Relaxed surfaces of Tb5Ni2Bi (I4/mcm)

Miller indices refer to the conventional cell with roughly a = 7.7 Å, c = 13.6 Å. A slab's termination, or an adsorbate's site, needn't be the most stable one. Unless it was free, the lattice is the bulk crystal's, which may come from another functional.

A (001) slab with CO2H added as an adsorbate (4 Bi, 1 C, 1 H, 8 Ni, 2 O and 20 Tb atoms), relaxed in r2SCAN with the first 16 atoms held:
36
Lattice="7.7255 0 0 0 7.7255 0 0 0 27.185" pbc="T T F"
Bi 0 0 6.529
Bi 3.863 3.863 6.529
Tb 2.533 1.33 7.973
Tb 6.396 2.533 7.973
Tb 1.33 5.193 7.973
Tb 5.193 6.396 7.973
Tb 0 0 9.78
Ni 4.876 1.013 9.78
Ni 1.013 2.849 9.78
Tb 3.863 3.863 9.78
Ni 6.712 4.876 9.78
Ni 2.849 6.712 9.78
Tb 2.665 1.198 11.565
Tb 6.527 2.665 11.565
Tb 1.198 5.061 11.565
Tb 5.061 6.527 11.565
Bi 3.844 3.844 13.142
Bi 0.038 7.711 13.125
Tb 5.156 1.212 14.666
Tb 1.148 2.696 14.653
Tb 6.39 5.144 14.681
Tb 2.747 6.487 14.71
Ni 6.817 2.872 16.362
Ni 0.853 4.925 16.379
Tb 0.178 7.67 16.394
Tb 3.8 3.748 16.503
Ni 4.87 6.758 16.501
Ni 2.928 1.065 16.572
Tb 5.379 1.389 18.114
Tb 1.228 2.68 18.158
Tb 6.255 5.249 18.226
Tb 2.769 6.439 18.279
O 2.775 4.22 18.72
O 4.932 3.514 18.784
C 4.019 4.422 19.389
H 3.902 4.158 20.449

A (001) slab with N added as an adsorbate (4 Bi, 1 N, 8 Ni and 20 Tb atoms), relaxed in RPBE with the first 22 atoms held:
33
Lattice="7.8374 0 0 0 7.8374 0 0 0 27.4926" pbc="T T F"
Bi 0 0 6.539
Bi 3.919 3.919 6.539
Tb 5.269 1.351 8.03
Tb 1.351 2.568 8.03
Tb 6.487 5.269 8.03
Tb 2.568 6.487 8.03
Tb 0 0 9.867
Ni 2.893 1.026 9.867
Ni 6.812 2.893 9.867
Tb 3.919 3.919 9.867
Ni 1.026 4.944 9.867
Ni 4.944 6.812 9.867
Tb 5.142 1.223 11.699
Tb 1.223 2.695 11.699
Tb 6.614 5.142 11.699
Tb 2.695 6.614 11.699
Bi 0 0 13.293
Bi 3.919 3.919 13.293
Tb 2.695 1.223 14.888
Tb 6.614 2.695 14.888
Tb 1.223 5.142 14.888
Tb 5.142 6.614 14.888
Tb 0 7.836 16.447
Ni 4.875 1.055 16.773
Ni 1.053 2.962 16.774
Ni 6.784 4.879 16.773
Ni 2.959 6.785 16.773
Tb 3.919 3.919 16.86
Tb 2.28 1.054 18.492
Tb 6.785 2.279 18.494
Tb 1.053 5.555 18.492
Tb 5.557 6.787 18.494
N 7.833 0.005 18.701

A (001) slab with N added as an adsorbate (4 Bi, 1 N, 8 Ni and 20 Tb atoms), relaxed in RPBE with the first 22 atoms held:
33
Lattice="7.8374 0 0 0 7.8374 0 0 0 27.4926" pbc="T T F"
Bi 0 0 6.539
Bi 3.919 3.919 6.539
Tb 5.269 1.351 8.03
Tb 1.351 2.568 8.03
Tb 6.487 5.269 8.03
Tb 2.568 6.487 8.03
Tb 0 0 9.867
Ni 2.893 1.026 9.867
Ni 6.812 2.893 9.867
Tb 3.919 3.919 9.867
Ni 1.026 4.944 9.867
Ni 4.944 6.812 9.867
Tb 5.142 1.223 11.699
Tb 1.223 2.695 11.699
Tb 6.614 5.142 11.699
Tb 2.695 6.614 11.699
Bi 0 0 13.293
Bi 3.919 3.919 13.293
Tb 2.695 1.223 14.888
Tb 6.614 2.695 14.888
Tb 1.223 5.142 14.888
Tb 5.142 6.614 14.888
Tb 3.951 3.936 16.626
Tb 7.82 7.805 16.625
Ni 1.034 2.884 16.656
Ni 4.988 1.032 16.806
Ni 6.744 5.012 16.759
Ni 2.887 6.767 16.806
Tb 5.186 6.571 18.445
Tb 2.542 1.376 18.6
Tb 6.623 2.642 18.563
Tb 1.275 5.134 18.564
N 0.989 2.931 18.751

A (001) slab (4 Bi, 8 Ni and 20 Tb atoms), relaxed in RPBE with the first 22 atoms held:
32
Lattice="7.8374 0 0 0 7.8374 0 0 0 27.4926" pbc="T T F"
Bi 0 0 6.539
Bi 3.919 3.919 6.539
Tb 5.269 1.351 8.03
Tb 1.351 2.568 8.03
Tb 6.487 5.269 8.03
Tb 2.568 6.487 8.03
Tb 0 0 9.867
Ni 2.893 1.026 9.867
Ni 6.812 2.893 9.867
Tb 3.919 3.919 9.867
Ni 1.026 4.944 9.867
Ni 4.944 6.812 9.867
Tb 5.142 1.223 11.699
Tb 1.223 2.695 11.699
Tb 6.614 5.142 11.699
Tb 2.695 6.614 11.699
Bi 0 0 13.293
Bi 3.919 3.919 13.293
Tb 2.695 1.223 14.888
Tb 6.614 2.695 14.888
Tb 1.223 5.142 14.888
Tb 5.142 6.614 14.888
Tb 0 0 16.661
Tb 3.919 3.919 16.663
Ni 4.958 1.04 16.796
Ni 1.039 2.88 16.796
Ni 6.798 4.958 16.796
Ni 2.879 6.799 16.796
Tb 2.624 1.293 18.433
Tb 6.544 2.624 18.433
Tb 1.293 5.213 18.433
Tb 5.213 6.545 18.433

A (001) slab with OH added as an adsorbate (4 Bi, 1 H, 8 Ni, 1 O and 20 Tb atoms), relaxed in RPBE with the first 22 atoms held:
34
Lattice="7.8374 0 0 0 7.8374 0 0 0 27.4926" pbc="T T F"
Bi 0 0 6.539
Bi 3.919 3.919 6.539
Tb 5.269 1.351 8.03
Tb 1.351 2.568 8.03
Tb 6.487 5.269 8.03
Tb 2.568 6.487 8.03
Tb 0 0 9.867
Ni 2.893 1.026 9.867
Ni 6.812 2.893 9.867
Tb 3.919 3.919 9.867
Ni 1.026 4.944 9.867
Ni 4.944 6.812 9.867
Tb 5.142 1.223 11.699
Tb 1.223 2.695 11.699
Tb 6.614 5.142 11.699
Tb 2.695 6.614 11.699
Bi 0 0 13.293
Bi 3.919 3.919 13.293
Tb 2.695 1.223 14.888
Tb 6.614 2.695 14.888
Tb 1.223 5.142 14.888
Tb 5.142 6.614 14.888
Ni 1.04 2.878 16.745
Tb 3.921 3.919 16.658
Ni 6.793 4.964 16.746
Tb 7.836 7.835 16.658
Ni 4.933 1.02 16.789
Ni 2.9 6.823 16.789
Tb 2.632 1.286 18.409
Tb 5.196 6.559 18.409
Tb 6.606 2.686 18.566
Tb 1.233 5.151 18.566
O 0.01 3.909 20.083
H 7.831 3.927 21.051

A (001) slab with OH added as an adsorbate (4 Bi, 1 H, 8 Ni, 1 O and 20 Tb atoms), relaxed in RPBE with the first 22 atoms held:
34
Lattice="7.8374 0 0 0 7.8374 0 0 0 27.4926" pbc="T T F"
Bi 0 0 6.539
Bi 3.919 3.919 6.539
Tb 5.269 1.351 8.03
Tb 1.351 2.568 8.03
Tb 6.487 5.269 8.03
Tb 2.568 6.487 8.03
Tb 0 0 9.867
Ni 2.893 1.026 9.867
Ni 6.812 2.893 9.867
Tb 3.919 3.919 9.867
Ni 1.026 4.944 9.867
Ni 4.944 6.812 9.867
Tb 5.142 1.223 11.699
Tb 1.223 2.695 11.699
Tb 6.614 5.142 11.699
Tb 2.695 6.614 11.699
Bi 0 0 13.293
Bi 3.919 3.919 13.293
Tb 2.695 1.223 14.888
Tb 6.614 2.695 14.888
Tb 1.223 5.142 14.888
Tb 5.142 6.614 14.888
Ni 4.956 1.036 16.621
Tb 0.073 0.004 16.651
Tb 3.923 3.992 16.651
Ni 0.988 2.859 16.804
Ni 6.777 4.907 16.804
Ni 2.877 6.796 16.819
Tb 1.197 5.116 18.433
Tb 2.725 1.325 18.506
Tb 6.338 2.42 18.509
Tb 5.244 6.644 18.506
O 4.746 0.828 19.781
H 4.756 0.838 20.755

A (001) slab with OH added as an adsorbate (4 Bi, 1 H, 8 Ni, 1 O and 20 Tb atoms), relaxed in RPBE with the first 22 atoms held:
34
Lattice="7.8374 0 0 0 7.8374 0 0 0 27.4926" pbc="T T F"
Bi 0 0 6.539
Bi 3.919 3.919 6.539
Tb 5.269 1.351 8.03
Tb 1.351 2.568 8.03
Tb 6.487 5.269 8.03
Tb 2.568 6.487 8.03
Tb 0 0 9.867
Ni 2.893 1.026 9.867
Ni 6.812 2.893 9.867
Tb 3.919 3.919 9.867
Ni 1.026 4.944 9.867
Ni 4.944 6.812 9.867
Tb 5.142 1.223 11.699
Tb 1.223 2.695 11.699
Tb 6.614 5.142 11.699
Tb 2.695 6.614 11.699
Bi 0 0 13.293
Bi 3.919 3.919 13.293
Tb 2.695 1.223 14.888
Tb 6.614 2.695 14.888
Tb 1.223 5.142 14.888
Tb 5.142 6.614 14.888
Tb 3.881 4.002 16.601
Ni 6.74 4.862 16.691
Tb 0.05 0.04 16.779
Ni 4.965 0.966 16.793
Ni 1.004 2.83 16.812
Ni 2.851 6.787 16.808
Tb 2.79 1.374 18.41
Tb 6.425 2.707 18.373
Tb 1.222 5.22 18.481
Tb 5.303 6.499 18.479
O 7.544 6.927 19.149
H 7.799 7.617 19.793

A (001) slab with OH added as an adsorbate (4 Bi, 1 H, 8 Ni, 1 O and 20 Tb atoms), relaxed in RPBE with the first 22 atoms held:
34
Lattice="7.8374 0 0 0 7.8374 0 0 0 27.4926" pbc="T T F"
Bi 0 0 6.539
Bi 3.919 3.919 6.539
Tb 5.269 1.351 8.03
Tb 1.351 2.568 8.03
Tb 6.487 5.269 8.03
Tb 2.568 6.487 8.03
Tb 0 0 9.867
Ni 2.893 1.026 9.867
Ni 6.812 2.893 9.867
Tb 3.919 3.919 9.867
Ni 1.026 4.944 9.867
Ni 4.944 6.812 9.867
Tb 5.142 1.223 11.699
Tb 1.223 2.695 11.699
Tb 6.614 5.142 11.699
Tb 2.695 6.614 11.699
Bi 0 0 13.293
Bi 3.919 3.919 13.293
Tb 2.695 1.223 14.888
Tb 6.614 2.695 14.888
Tb 1.223 5.142 14.888
Tb 5.142 6.614 14.888
Tb 0.032 7.799 16.594
Ni 4.927 1.079 16.694
Tb 3.988 3.991 16.663
Ni 0.958 2.876 16.799
Ni 6.801 5.003 16.819
Ni 2.86 6.83 16.826
Tb 2.611 1.396 18.367
Tb 1.282 5.114 18.424
Tb 6.403 2.418 18.577
Tb 5.216 6.695 18.558
O 5.78 0.631 19.944
H 6.145 0.496 20.836

A (001) slab with CO added as an adsorbate (4 Bi, 1 C, 8 Ni, 1 O and 20 Tb atoms), relaxed in RPBE with the first 22 atoms held:
34
Lattice="7.8374 0 0 0 7.8374 0 0 0 27.4926" pbc="T T F"
Bi 0 0 6.539
Bi 3.919 3.919 6.539
Tb 5.269 1.351 8.03
Tb 1.351 2.568 8.03
Tb 6.487 5.269 8.03
Tb 2.568 6.487 8.03
Tb 0 0 9.867
Ni 2.893 1.026 9.867
Ni 6.812 2.893 9.867
Tb 3.919 3.919 9.867
Ni 1.026 4.944 9.867
Ni 4.944 6.812 9.867
Tb 5.142 1.223 11.699
Tb 1.223 2.695 11.699
Tb 6.614 5.142 11.699
Tb 2.695 6.614 11.699
Bi 0 0 13.293
Bi 3.919 3.919 13.293
Tb 2.695 1.223 14.888
Tb 6.614 2.695 14.888
Tb 1.223 5.142 14.888
Tb 5.142 6.614 14.888
Tb 0.023 0.037 16.56
Ni 2.987 6.789 16.748
Ni 4.822 1.067 16.757
Ni 1.015 2.946 16.786
Tb 3.88 3.958 16.777
Ni 6.744 4.803 16.775
Tb 2.448 1.126 18.445
Tb 6.62 2.393 18.44
Tb 1.035 5.455 18.612
Tb 5.54 6.631 18.61
C 7.774 7.661 18.791
O 7.507 6.868 19.904

A (001) slab with CO added as an adsorbate (4 Bi, 1 C, 8 Ni, 1 O and 20 Tb atoms), relaxed in RPBE with the first 22 atoms held:
34
Lattice="7.8374 0 0 0 7.8374 0 0 0 27.4926" pbc="T T F"
Bi 0 0 6.539
Bi 3.919 3.919 6.539
Tb 5.269 1.351 8.03
Tb 1.351 2.568 8.03
Tb 6.487 5.269 8.03
Tb 2.568 6.487 8.03
Tb 0 0 9.867
Ni 2.893 1.026 9.867
Ni 6.812 2.893 9.867
Tb 3.919 3.919 9.867
Ni 1.026 4.944 9.867
Ni 4.944 6.812 9.867
Tb 5.142 1.223 11.699
Tb 1.223 2.695 11.699
Tb 6.614 5.142 11.699
Tb 2.695 6.614 11.699
Bi 0 0 13.293
Bi 3.919 3.919 13.293
Tb 2.695 1.223 14.888
Tb 6.614 2.695 14.888
Tb 1.223 5.142 14.888
Tb 5.142 6.614 14.888
Tb 3.984 3.979 16.549
Ni 6.768 4.971 16.554
Ni 4.962 1.115 16.821
Ni 1.104 2.85 16.752
Ni 2.838 6.839 16.797
Tb 7.833 7.772 16.891
Tb 2.732 1.477 18.417
Tb 6.599 2.928 18.516
C 6.984 5.208 18.519
Tb 1.508 5.193 18.636
Tb 5.054 6.655 18.588
O 7.395 6.558 18.865
